Relaxed structures from a DFT study of O on Cl's site in free-standing monolayer ZrNCl (β)

They can include metastable forms and reference structures, such as a clean host or a free molecule. Learned potentials proposed many of the starting structures, and made any amorphous part.

A slab (Cl53N54OZr54, net moment 1 μB), relaxed in HSE06:
162
Lattice="16.2183 9.3637 0 -16.2183 9.3637 0 0 0 22" pbc="T T F"
Cl 0 2.029 7.89
Cl -5.4 5.195 7.921
Cl -1.806 5.2 7.905
Cl 1.805 5.199 7.905
Cl 5.4 5.195 7.921
Cl -10.788 8.297 7.9
Cl -7.194 8.319 7.916
Cl -3.601 8.336 7.912
Cl 3.601 8.336 7.912
Cl 7.193 8.319 7.916
Cl 10.787 8.297 7.9
Cl 0 8.373 7.895
Cl -12.611 11.432 7.908
Cl -9.002 11.438 7.913
Cl 9.001 11.438 7.913
Cl 12.61 11.432 7.908
Cl -5.396 11.455 7.921
Cl -1.798 11.478 7.923
Cl 1.798 11.477 7.923
Cl 5.395 11.455 7.921
Cl -7.208 14.556 7.918
Cl -3.568 14.585 7.935
Cl 0 14.577 7.888
Cl 3.567 14.585 7.935
Cl 7.207 14.556 7.918
Cl -1.805 17.672 7.865
Cl 1.805 17.672 7.865
Zr 0 16.68 9.605
Zr -3.58 4.147 9.736
Zr 3.58 4.147 9.736
Zr -7.194 4.154 9.719
Zr 0 4.184 9.682
Zr 7.194 4.154 9.719
Zr -12.599 7.278 9.715
Zr -8.996 7.275 9.714
Zr -5.393 7.274 9.718
Zr -1.802 7.301 9.702
Zr 1.802 7.301 9.702
Zr 5.392 7.274 9.718
Zr 8.995 7.275 9.714
Zr 12.599 7.278 9.715
Zr -14.394 10.39 9.687
Zr -10.794 10.395 9.703
Zr -7.2 10.397 9.719
Zr -3.602 10.414 9.72
Zr 0 10.419 9.715
Zr 3.601 10.414 9.72
Zr 7.2 10.397 9.719
Zr 10.794 10.395 9.703
Zr 14.393 10.39 9.687
Zr -5.416 13.521 9.725
Zr -1.796 13.54 9.732
Zr 1.795 13.54 9.732
Zr 5.415 13.521 9.725
N 0 6.3 10.12
N -12.573 9.328 10.126
N 12.572 9.328 10.126
N -1.762 3.088 10.15
N 1.762 3.088 10.15
N -10.805 6.237 10.163
N -7.198 6.235 10.162
N -3.593 6.234 10.156
N 3.592 6.234 10.156
N 7.197 6.235 10.162
N 10.804 6.237 10.163
N -8.996 9.353 10.159
N -5.396 9.361 10.166
N -1.8 9.386 10.16
N 1.799 9.386 10.16
N 5.396 9.361 10.166
N 8.996 9.353 10.159
N -10.824 12.475 10.157
N -7.214 12.48 10.167
N -3.596 12.501 10.171
N 0 12.51 10.172
N 3.595 12.501 10.171
N 7.213 12.48 10.167
N 10.823 12.475 10.157
N -1.737 15.657 10.18
N 1.736 15.657 10.18
N 0 18.701 10.163
N 0 4.268 11.79
N -14.335 10.348 11.795
N 14.335 10.348 11.795
N -3.582 4.148 11.862
N 3.581 4.148 11.862
N -7.193 4.153 11.867
N 7.192 4.153 11.867
N -8.999 7.274 11.866
N -5.394 7.274 11.866
N -1.81 7.304 11.857
N 1.81 7.304 11.857
N 5.393 7.274 11.866
N 8.999 7.274 11.866
N -10.8 10.397 11.858
N -7.203 10.397 11.87
N -3.605 10.415 11.871
N 0 10.427 11.868
N 3.604 10.415 11.871
N 7.202 10.397 11.87
N 10.8 10.397 11.858
N -5.416 13.52 11.873
N 5.415 13.52 11.873
N -1.806 13.551 11.876
N 1.805 13.551 11.876
N -3.61 16.62 11.865
N 3.609 16.62 11.865
N 0 16.675 11.97
Zr -5.372 3.119 12.307
Zr -1.674 3.057 12.323
Zr 1.674 3.057 12.323
Zr 5.372 3.119 12.307
Zr -10.793 6.234 12.318
Zr -7.191 6.233 12.313
Zr -3.586 6.217 12.306
Zr 3.585 6.217 12.306
Zr 7.191 6.233 12.313
Zr 10.793 6.234 12.318
Zr 0 6.276 12.289
Zr -12.588 9.352 12.293
Zr -9.003 9.358 12.313
Zr -5.399 9.354 12.316
Zr -1.803 9.372 12.314
Zr 1.803 9.372 12.314
Zr 5.399 9.354 12.316
Zr 9.002 9.358 12.313
Zr 12.588 9.352 12.293
Zr -7.224 12.477 12.317
Zr -3.612 12.488 12.322
Zr 0 12.496 12.322
Zr 3.612 12.488 12.322
Zr 7.224 12.477 12.317
Zr -1.826 15.614 12.346
Zr 1.825 15.614 12.346
Zr 0 0.185 12.353
O 0 2.091 13.231
Cl -3.554 2.051 14.103
Cl 3.553 2.051 14.103
Cl -8.998 5.194 14.116
Cl -5.39 5.191 14.113
Cl -1.765 5.177 14.101
Cl 1.764 5.177 14.101
Cl 5.389 5.191 14.113
Cl 8.998 5.194 14.116
Cl -10.809 8.309 14.112
Cl -7.201 8.315 14.114
Cl -3.596 8.326 14.114
Cl 0 8.349 14.111
Cl 3.596 8.326 14.113
Cl 7.2 8.315 14.114
Cl 10.808 8.309 14.112
Cl -14.445 8.352 14.118
Cl 14.445 8.352 14.118
Cl -9.02 11.434 14.113
Cl -5.408 11.443 14.118
Cl 5.407 11.443 14.118
Cl 9.019 11.434 14.113
Cl -1.8 11.47 14.117
Cl 1.8 11.47 14.117
Cl -3.614 14.568 14.131
Cl 0 14.608 14.135
Cl 3.614 14.568 14.131

A slab (Cl53N54OZr54, charge -1), relaxed in r2SCAN+rVV10:
162
Lattice="16.2167 9.3627 0 -16.2167 9.3627 0 0 0 22" pbc="T T F"
Cl -0.001 2.08 7.856
Cl -5.398 5.198 7.906
Cl -1.809 5.211 7.889
Cl 1.807 5.212 7.889
Cl 5.398 5.197 7.906
Cl -10.774 8.301 7.88
Cl -7.19 8.317 7.901
Cl -3.604 8.333 7.898
Cl 3.604 8.333 7.898
Cl 7.191 8.317 7.902
Cl 10.775 8.302 7.881
Cl -0.001 8.367 7.88
Cl -12.601 11.443 7.888
Cl -9.001 11.439 7.897
Cl -5.405 11.444 7.904
Cl 5.406 11.444 7.904
Cl 9.002 11.439 7.898
Cl 12.601 11.444 7.889
Cl -1.805 11.462 7.902
Cl 1.805 11.462 7.902
Cl -7.221 14.553 7.901
Cl -3.612 14.561 7.898
Cl 0 14.574 7.906
Cl 3.612 14.561 7.898
Cl 7.222 14.553 7.901
Cl -1.808 17.675 7.889
Cl 1.807 17.675 7.889
Zr -3.578 4.147 9.733
Zr 3.578 4.147 9.733
Zr -7.192 4.154 9.716
Zr 0 4.184 9.675
Zr 7.192 4.154 9.716
Zr -12.598 7.273 9.699
Zr -8.995 7.274 9.71
Zr -5.391 7.273 9.716
Zr -1.802 7.301 9.699
Zr 1.802 7.301 9.699
Zr 5.392 7.273 9.716
Zr 8.995 7.274 9.71
Zr 12.598 7.273 9.699
Zr -14.396 10.393 9.674
Zr -10.795 10.395 9.699
Zr -7.2 10.397 9.716
Zr -3.602 10.414 9.716
Zr 0 10.421 9.711
Zr 3.602 10.414 9.716
Zr 7.2 10.397 9.716
Zr 10.796 10.395 9.699
Zr 14.396 10.393 9.675
Zr -5.415 13.521 9.716
Zr -1.801 13.542 9.716
Zr 1.801 13.542 9.716
Zr 5.415 13.521 9.716
Zr 0 16.675 9.732
N 0 0.044 10.149
N -1.765 3.1 10.149
N 1.764 3.1 10.149
N 0 6.3 10.122
N -12.563 9.334 10.122
N 12.563 9.334 10.123
N -5.394 3.115 10.159
N 5.394 3.115 10.159
N -10.793 6.233 10.16
N -7.194 6.235 10.164
N -3.593 6.236 10.159
N 3.593 6.236 10.159
N 7.195 6.235 10.164
N 10.794 6.233 10.16
N -8.992 9.353 10.16
N -5.396 9.359 10.167
N -1.801 9.384 10.16
N 1.801 9.384 10.16
N 5.397 9.359 10.167
N 8.992 9.353 10.16
N -7.215 12.478 10.167
N -3.605 12.494 10.167
N 0 12.499 10.164
N 3.605 12.494 10.167
N 7.216 12.479 10.167
N -1.801 15.618 10.159
N 1.802 15.618 10.159
N 0 4.266 11.802
N -14.325 10.352 11.802
N 14.325 10.351 11.802
N -3.581 4.149 11.877
N 3.581 4.149 11.877
N -7.194 4.155 11.881
N 7.194 4.155 11.881
N -8.997 7.276 11.879
N -5.393 7.274 11.881
N -1.81 7.302 11.871
N 1.81 7.302 11.871
N 5.393 7.274 11.882
N 8.997 7.276 11.879
N -10.79 10.402 11.87
N -7.199 10.399 11.883
N -3.604 10.413 11.884
N 0 10.418 11.879
N 3.604 10.414 11.884
N 7.199 10.399 11.884
N 10.791 10.401 11.871
N -5.414 13.52 11.884
N -1.801 13.54 11.881
N 1.801 13.54 11.881
N 5.414 13.52 11.883
N -3.616 16.628 11.871
N 3.616 16.629 11.871
N 0 16.672 11.877
Zr 0 0.15 12.34
Zr -1.672 3.046 12.34
Zr 1.671 3.046 12.341
Zr -5.372 3.119 12.326
Zr 5.372 3.119 12.325
Zr -10.804 6.239 12.33
Zr -7.193 6.234 12.331
Zr -3.585 6.214 12.326
Zr 3.585 6.214 12.326
Zr 7.194 6.234 12.331
Zr 10.804 6.238 12.331
Zr 0 6.272 12.307
Zr -12.588 9.349 12.307
Zr 12.588 9.349 12.307
Zr -9.002 9.359 12.33
Zr -5.396 9.356 12.334
Zr -1.801 9.372 12.331
Zr 1.802 9.372 12.331
Zr 5.396 9.356 12.334
Zr 9.002 9.359 12.33
Zr -7.218 12.479 12.334
Zr -3.602 12.496 12.334
Zr 0 12.501 12.331
Zr 3.602 12.497 12.334
Zr 7.219 12.48 12.334
Zr -1.787 15.636 12.326
Zr 1.787 15.636 12.325
O 0 2.082 13.258
Cl -3.56 2.061 14.13
Cl 3.56 2.06 14.13
Cl -8.999 5.197 14.143
Cl -5.39 5.193 14.143
Cl -1.763 5.174 14.13
Cl 1.763 5.174 14.131
Cl 5.391 5.193 14.143
Cl 8.999 5.196 14.143
Cl -10.795 8.314 14.14
Cl -7.197 8.317 14.143
Cl -3.596 8.322 14.143
Cl 0 8.342 14.141
Cl 3.596 8.323 14.143
Cl 7.198 8.317 14.143
Cl 10.796 8.314 14.141
Cl -14.419 8.371 14.13
Cl 14.419 8.37 14.13
Cl -9.014 11.437 14.143
Cl -5.405 11.444 14.144
Cl 5.406 11.445 14.144
Cl 9.015 11.438 14.143
Cl -1.802 11.457 14.143
Cl 1.802 11.457 14.143
Cl -3.607 14.572 14.143
Cl 0 14.583 14.143
Cl 3.607 14.573 14.143

A slab (Cl53N54OZr54, charge -1), relaxed in HSE06:
162
Lattice="16.2183 9.3637 0 -16.2183 9.3637 0 0 0 22" pbc="T T F"
Cl 0 2.081 7.869
Cl -5.4 5.199 7.921
Cl -1.809 5.213 7.904
Cl 1.808 5.213 7.904
Cl 5.4 5.199 7.921
Cl -10.771 8.3 7.895
Cl -7.19 8.317 7.917
Cl -3.604 8.334 7.913
Cl 3.604 8.334 7.913
Cl 7.19 8.317 7.917
Cl 10.771 8.299 7.894
Cl 0 8.371 7.895
Cl -12.602 11.445 7.904
Cl -9.001 11.439 7.913
Cl -5.406 11.444 7.92
Cl 5.406 11.445 7.92
Cl 9 11.439 7.913
Cl 12.601 11.445 7.904
Cl -1.806 11.463 7.917
Cl 1.806 11.463 7.917
Cl -7.222 14.553 7.917
Cl -3.614 14.56 7.913
Cl 0 14.572 7.921
Cl 3.613 14.56 7.913
Cl 7.222 14.553 7.917
Cl -1.808 17.676 7.904
Cl 1.808 17.676 7.904
Zr -3.579 4.147 9.746
Zr 3.579 4.147 9.746
Zr -7.193 4.154 9.729
Zr 0 4.184 9.687
Zr 7.193 4.154 9.729
Zr -12.598 7.273 9.712
Zr -8.995 7.274 9.724
Zr -5.392 7.274 9.729
Zr -1.802 7.302 9.712
Zr 1.802 7.302 9.712
Zr 5.392 7.274 9.729
Zr 8.995 7.274 9.723
Zr 12.598 7.273 9.711
Zr -14.397 10.393 9.687
Zr -10.796 10.395 9.712
Zr -7.2 10.397 9.729
Zr -3.602 10.414 9.729
Zr 0 10.421 9.723
Zr 3.602 10.414 9.729
Zr 7.2 10.398 9.729
Zr 10.795 10.395 9.712
Zr 14.397 10.393 9.687
Zr -5.416 13.522 9.729
Zr -1.801 13.542 9.729
Zr 1.801 13.542 9.729
Zr 5.416 13.522 9.729
Zr 0 16.675 9.746
N 0 6.303 10.126
N -12.562 9.334 10.126
N 12.562 9.333 10.126
N 0 0.044 10.154
N -5.396 3.115 10.164
N -1.764 3.099 10.154
N 1.764 3.099 10.154
N 5.395 3.115 10.164
N -10.794 6.233 10.165
N -7.195 6.235 10.17
N -3.593 6.237 10.164
N 3.593 6.237 10.164
N 7.195 6.235 10.17
N 10.794 6.232 10.165
N -8.993 9.353 10.165
N -5.397 9.36 10.173
N -1.802 9.384 10.165
N 1.802 9.384 10.165
N 5.397 9.36 10.173
N 8.992 9.353 10.165
N -7.216 12.479 10.173
N -3.605 12.495 10.173
N 0 12.5 10.17
N 3.605 12.495 10.173
N 7.216 12.479 10.173
N -1.803 15.618 10.164
N 1.802 15.618 10.164
N -0.001 4.268 11.798
N -14.324 10.35 11.798
N 14.323 10.35 11.798
N -7.195 4.155 11.878
N -3.585 4.15 11.872
N 3.584 4.15 11.872
N 7.195 4.155 11.878
N -8.998 7.276 11.876
N -5.394 7.275 11.878
N -1.81 7.302 11.867
N 1.81 7.302 11.867
N 5.394 7.275 11.878
N 8.998 7.276 11.876
N -10.791 10.402 11.867
N -7.2 10.399 11.88
N -3.604 10.414 11.88
N 0 10.418 11.876
N 3.604 10.414 11.88
N 7.2 10.399 11.88
N 10.791 10.402 11.867
N -5.415 13.52 11.88
N -1.801 13.54 11.878
N 1.801 13.54 11.878
N 5.415 13.521 11.88
N -3.617 16.629 11.867
N 3.617 16.63 11.867
N 0 16.669 11.872
Zr 0 0.152 12.327
Zr -1.67 3.045 12.328
Zr 1.669 3.045 12.328
Zr -5.373 3.119 12.314
Zr 5.373 3.119 12.314
Zr -10.805 6.238 12.32
Zr -7.194 6.234 12.321
Zr -3.585 6.215 12.314
Zr 3.585 6.215 12.314
Zr 7.194 6.234 12.32
Zr 10.804 6.238 12.32
Zr 0 6.272 12.295
Zr -12.589 9.349 12.295
Zr 12.589 9.349 12.294
Zr -9.003 9.359 12.32
Zr -5.397 9.357 12.323
Zr -1.802 9.373 12.32
Zr 1.802 9.372 12.32
Zr 5.396 9.357 12.323
Zr 9.003 9.359 12.32
Zr -7.219 12.48 12.323
Zr -3.603 12.497 12.323
Zr 0 12.501 12.32
Zr 3.603 12.497 12.323
Zr 7.219 12.48 12.323
Zr -1.788 15.636 12.314
Zr 1.788 15.636 12.314
O -0.001 2.08 13.224
Cl -3.562 2.061 14.117
Cl 3.561 2.061 14.117
Cl -8.999 5.196 14.13
Cl -5.392 5.194 14.13
Cl -1.764 5.175 14.117
Cl 1.763 5.175 14.117
Cl 5.392 5.194 14.13
Cl 8.999 5.196 14.13
Cl -10.795 8.314 14.127
Cl -7.197 8.317 14.13
Cl -3.597 8.324 14.13
Cl 0 8.343 14.127
Cl 3.597 8.324 14.13
Cl 7.197 8.317 14.13
Cl 10.795 8.313 14.127
Cl -14.421 8.369 14.117
Cl 14.42 8.369 14.117
Cl -9.013 11.438 14.13
Cl -5.406 11.444 14.131
Cl 5.406 11.445 14.131
Cl 9.013 11.438 14.13
Cl -1.802 11.457 14.13
Cl 1.802 11.457 14.13
Cl -3.609 14.572 14.13
Cl 0 14.582 14.13
Cl 3.608 14.572 14.13

A slab (Cl53N54OZr54, charge -2, net moment 1 μB), relaxed in r2SCAN+rVV10:
162
Lattice="16.2167 9.3627 0 -16.2167 9.3627 0 0 0 22" pbc="T T F"
Cl -0.002 2.079 7.846
Cl -5.4 5.197 7.899
Cl -1.81 5.211 7.88
Cl 1.806 5.211 7.877
Cl 5.399 5.197 7.899
Cl -10.776 8.3 7.873
Cl -7.192 8.316 7.894
Cl -3.605 8.33 7.889
Cl 3.603 8.331 7.89
Cl 7.191 8.316 7.892
Cl 10.775 8.301 7.873
Cl -0.001 8.364 7.874
Cl -12.602 11.442 7.88
Cl -9.003 11.438 7.888
Cl -5.406 11.443 7.898
Cl 5.405 11.443 7.897
Cl 9.001 11.438 7.89
Cl 12.6 11.443 7.878
Cl -1.806 11.459 7.894
Cl 1.804 11.46 7.892
Cl -7.221 14.553 7.894
Cl -3.612 14.56 7.888
Cl -0.001 14.571 7.899
Cl 3.611 14.56 7.89
Cl 7.22 14.552 7.892
Cl -1.808 17.674 7.88
Cl 1.806 17.673 7.878
Zr -3.578 4.143 9.737
Zr 3.574 4.146 9.737
Zr -7.196 4.154 9.721
Zr 0 4.183 9.677
Zr -8.996 7.271 9.716
Zr -5.391 7.275 9.722
Zr -1.806 7.299 9.704
Zr 1.803 7.296 9.703
Zr 5.394 7.275 9.721
Zr 8.992 7.274 9.716
Zr -14.397 10.389 9.677
Zr -10.795 10.396 9.704
Zr -7.204 10.397 9.721
Zr -3.602 10.409 9.721
Zr 0.001 10.421 9.716
Zr 3.598 10.413 9.721
Zr 7.2 10.393 9.721
Zr 10.797 10.396 9.703
Zr 14.394 10.392 9.677
Zr -9.024 13.513 9.721
Zr -5.413 13.523 9.721
Zr -1.805 13.54 9.722
Zr 1.801 13.537 9.721
Zr 5.417 13.522 9.721
Zr -3.618 16.632 9.704
Zr 3.615 16.635 9.703
Zr 0.001 16.676 9.737
N -0.003 0.045 10.146
N -1.762 3.1 10.146
N 1.762 3.095 10.146
N -0.004 6.299 10.12
N -12.562 9.336 10.12
N 12.563 9.33 10.12
N -5.399 3.119 10.157
N 5.389 3.119 10.157
N -10.8 6.237 10.157
N -7.19 6.236 10.162
N -3.596 6.228 10.157
N 3.598 6.235 10.156
N 7.193 6.228 10.162
N 10.791 6.238 10.157
N -8.997 9.347 10.157
N -5.402 9.363 10.165
N -1.796 9.381 10.158
N 1.799 9.374 10.157
N 5.391 9.363 10.164
N 8.999 9.354 10.157
N -7.209 12.479 10.165
N -3.608 12.486 10.165
N -0.005 12.502 10.162
N 3.61 12.495 10.165
N 7.214 12.471 10.165
N -1.796 15.618 10.157
N 1.799 15.611 10.157
N -0.002 4.259 11.804
N -14.33 10.354 11.804
N 14.329 10.352 11.804
N -3.58 4.149 11.882
N 3.58 4.145 11.882
N -7.188 4.153 11.887
N 7.189 4.159 11.886
N -9.001 7.281 11.884
N -5.397 7.267 11.887
N -1.806 7.297 11.876
N 1.807 7.303 11.876
N 5.388 7.268 11.887
N 9.004 7.274 11.884
N -10.797 10.397 11.876
N -7.195 10.397 11.889
N -3.606 10.417 11.889
N -0.005 10.411 11.884
N 3.608 10.41 11.888
N 7.198 10.403 11.888
N 10.789 10.397 11.875
N -5.418 13.515 11.889
N -1.795 13.539 11.887
N 1.798 13.545 11.887
N 5.409 13.515 11.888
N -3.616 16.634 11.876
N 3.618 16.628 11.875
N -0.003 16.671 11.882
Zr 0 0.149 12.339
Zr -1.673 3.044 12.339
Zr 1.67 3.046 12.339
Zr -5.371 3.116 12.323
Zr 5.372 3.117 12.322
Zr -10.803 6.235 12.327
Zr -7.198 6.233 12.328
Zr -3.585 6.215 12.323
Zr 3.582 6.213 12.323
Zr 7.194 6.236 12.327
Zr 0 6.269 12.304
Zr -12.591 9.347 12.304
Zr 12.588 9.35 12.304
Zr -9.002 9.361 12.327
Zr -5.395 9.353 12.33
Zr -1.805 9.37 12.327
Zr 1.802 9.373 12.327
Zr 5.398 9.353 12.33
Zr 8.999 9.357 12.327
Zr -7.222 12.478 12.33
Zr -3.602 12.497 12.33
Zr 0.001 12.497 12.328
Zr 3.599 12.494 12.33
Zr 7.218 12.481 12.33
Zr -5.411 15.598 12.327
Zr -1.789 15.634 12.323
Zr 1.787 15.637 12.323
O -0.001 2.079 13.267
Cl -3.558 2.059 14.142
Cl 3.559 2.058 14.141
Cl -1.763 5.173 14.141
Cl 1.761 5.173 14.142
Cl -10.797 8.313 14.149
Cl -0.001 8.34 14.149
Cl 10.796 8.313 14.149
Cl -14.42 8.371 14.142
Cl 14.418 8.372 14.141
Cl -9 5.196 14.154
Cl -5.39 5.191 14.152
Cl 5.389 5.192 14.152
Cl 8.998 5.195 14.152
Cl -7.198 8.315 14.152
Cl -3.597 8.32 14.154
Cl 3.595 8.322 14.152
Cl 7.198 8.316 14.154
Cl -9.016 11.436 14.154
Cl -5.407 11.443 14.153
Cl 5.405 11.443 14.153
Cl 9.014 11.436 14.152
Cl -1.802 11.456 14.153
Cl 1.801 11.455 14.154
Cl -3.607 14.572 14.154
Cl -0.001 14.583 14.152
Cl 3.606 14.572 14.152

A slab (Cl53N54OZr54, charge +2, net moment 1 μB), relaxed in HSE06:
162
Lattice="16.2183 9.3637 0 -16.2183 9.3637 0 0 0 22" pbc="T T F"
Cl -0.1 2.138 7.722
Cl -9.034 5.239 7.934
Cl -5.421 5.211 7.915
Cl -1.819 5.221 7.877
Cl 1.806 5.194 7.884
Cl 5.398 5.151 7.921
Cl -7.252 8.325 7.934
Cl -3.62 8.334 7.901
Cl 3.608 8.329 7.895
Cl 7.188 8.308 7.901
Cl 10.772 8.3 7.879
Cl 0 8.37 7.879
Cl -12.577 11.427 7.871
Cl -9.042 11.409 7.945
Cl -5.423 11.438 7.912
Cl 12.59 11.45 7.877
Cl -1.799 11.47 7.901
Cl 1.818 11.479 7.908
Cl 5.403 11.462 7.912
Cl 8.993 11.453 7.901
Cl -7.23 14.535 7.907
Cl -3.608 14.559 7.895
Cl 0.04 14.598 7.921
Cl 3.619 14.611 7.945
Cl -1.793 17.687 7.884
Cl 1.836 17.664 7.871
Cl -10.981 8.421 8.059
Zr 1.625 1.143 9.331
Zr -0.031 4.241 9.63
Zr 14.332 10.391 9.63
Zr -7.201 4.158 9.705
Zr -3.601 4.16 9.691
Zr 3.599 4.167 9.696
Zr -8.994 7.274 9.744
Zr -5.399 7.278 9.705
Zr -1.816 7.321 9.669
Zr 1.804 7.319 9.665
Zr 5.403 7.282 9.686
Zr 8.995 7.272 9.684
Zr -7.188 10.402 9.713
Zr -3.603 10.416 9.692
Zr 0.002 10.423 9.684
Zr 3.607 10.413 9.693
Zr 7.198 10.397 9.692
Zr 10.772 10.397 9.669
Zr -9.004 13.52 9.709
Zr -5.413 13.519 9.693
Zr -1.802 13.528 9.686
Zr 1.81 13.522 9.709
Zr 5.419 13.509 9.713
Zr -3.634 16.627 9.666
Zr -0.007 16.648 9.696
Zr -10.767 10.43 9.778
Zr 3.604 16.594 9.778
N -0.01 0.075 10.105
N -5.396 3.121 10.14
N -1.763 3.099 10.109
N 1.732 3.093 10.105
N -3.599 6.234 10.14
N 3.596 6.232 10.123
N 7.197 6.225 10.147
N -0.008 6.309 10.095
N 12.552 9.337 10.095
N -1.802 9.39 10.137
N 1.805 9.386 10.136
N 5.398 9.359 10.146
N 8.988 9.351 10.137
N -3.605 12.494 10.146
N 0.01 12.503 10.147
N -5.424 15.592 10.136
N -1.797 15.618 10.123
N -7.21 6.244 10.17
N -9.007 9.374 10.188
N -5.399 9.357 10.158
N -10.815 12.444 10.178
N -7.218 12.476 10.165
N 3.607 12.498 10.165
N 7.217 12.482 10.158
N 1.836 15.628 10.178
N 5.399 15.599 10.189
N -12.918 9.539 10.366
N -13.794 10.045 11.266
N -3.548 4.129 11.826
N 3.607 4.16 11.815
N -0.009 4.284 11.77
N -1.814 7.31 11.829
N 1.811 7.304 11.822
N 5.397 7.276 11.837
N 8.997 7.272 11.839
N -3.6 10.416 11.847
N 0.003 10.421 11.839
N 3.605 10.414 11.848
N 7.2 10.395 11.847
N 10.783 10.401 11.829
N 14.306 10.35 11.77
N -5.414 13.519 11.848
N -1.801 13.536 11.837
N -3.617 16.628 11.822
N 0.003 16.645 11.815
N 7.186 4.148 11.861
N -7.185 4.151 11.854
N -12.556 7.297 11.909
N -8.997 7.275 11.886
N -5.386 7.268 11.854
N -10.795 10.346 11.909
N -7.184 10.398 11.869
N 5.424 13.507 11.869
N 1.803 13.552 11.862
Zr -1.714 3.07 12.232
Zr 1.689 3.219 12.241
Zr 16.078 9.413 12.241
Zr -5.372 3.11 12.288
Zr 5.393 3.135 12.326
Zr -7.172 6.221 12.32
Zr -3.578 6.219 12.288
Zr 7.199 6.24 12.299
Zr -0.011 6.319 12.269
Zr 3.6 6.251 12.275
Zr 12.543 9.335 12.269
Zr -8.933 9.352 12.345
Zr -5.373 9.354 12.313
Zr -1.801 9.385 12.295
Zr 1.804 9.381 12.293
Zr 5.399 9.36 12.301
Zr 8.992 9.352 12.295
Zr -7.204 12.486 12.317
Zr -3.604 12.493 12.301
Zr -0.003 12.494 12.299
Zr 3.605 12.48 12.317
Zr 7.233 12.461 12.313
Zr 5.455 15.545 12.345
Zr -5.42 15.596 12.293
Zr -1.811 15.606 12.275
Zr 1.784 15.61 12.326
Zr -12.383 9.23 12.624
O 0.353 1.877 12.908
Cl -3.53 2.056 14.057
Cl 3.468 2.058 14.063
Cl -1.744 5.15 14.057
Cl -5.361 5.176 14.082
Cl 1.771 5.17 14.05
Cl 5.368 5.181 14.088
Cl 8.997 5.195 14.088
Cl -7.17 8.311 14.112
Cl -3.582 8.317 14.087
Cl 0.004 8.339 14.08
Cl 3.594 8.314 14.079
Cl 7.195 8.309 14.084
Cl 10.801 8.312 14.08
Cl 14.429 8.366 14.05
Cl -14.465 8.452 14.063
Cl -9.023 11.434 14.112
Cl -5.398 11.448 14.095
Cl 5.408 11.436 14.095
Cl 9.027 11.428 14.087
Cl -1.796 11.463 14.084
Cl 1.801 11.459 14.088
Cl 7.238 14.539 14.112
Cl -3.601 14.579 14.079
Cl -0.001 14.609 14.088
Cl 3.606 14.582 14.112
Cl -10.695 8.256 14.278
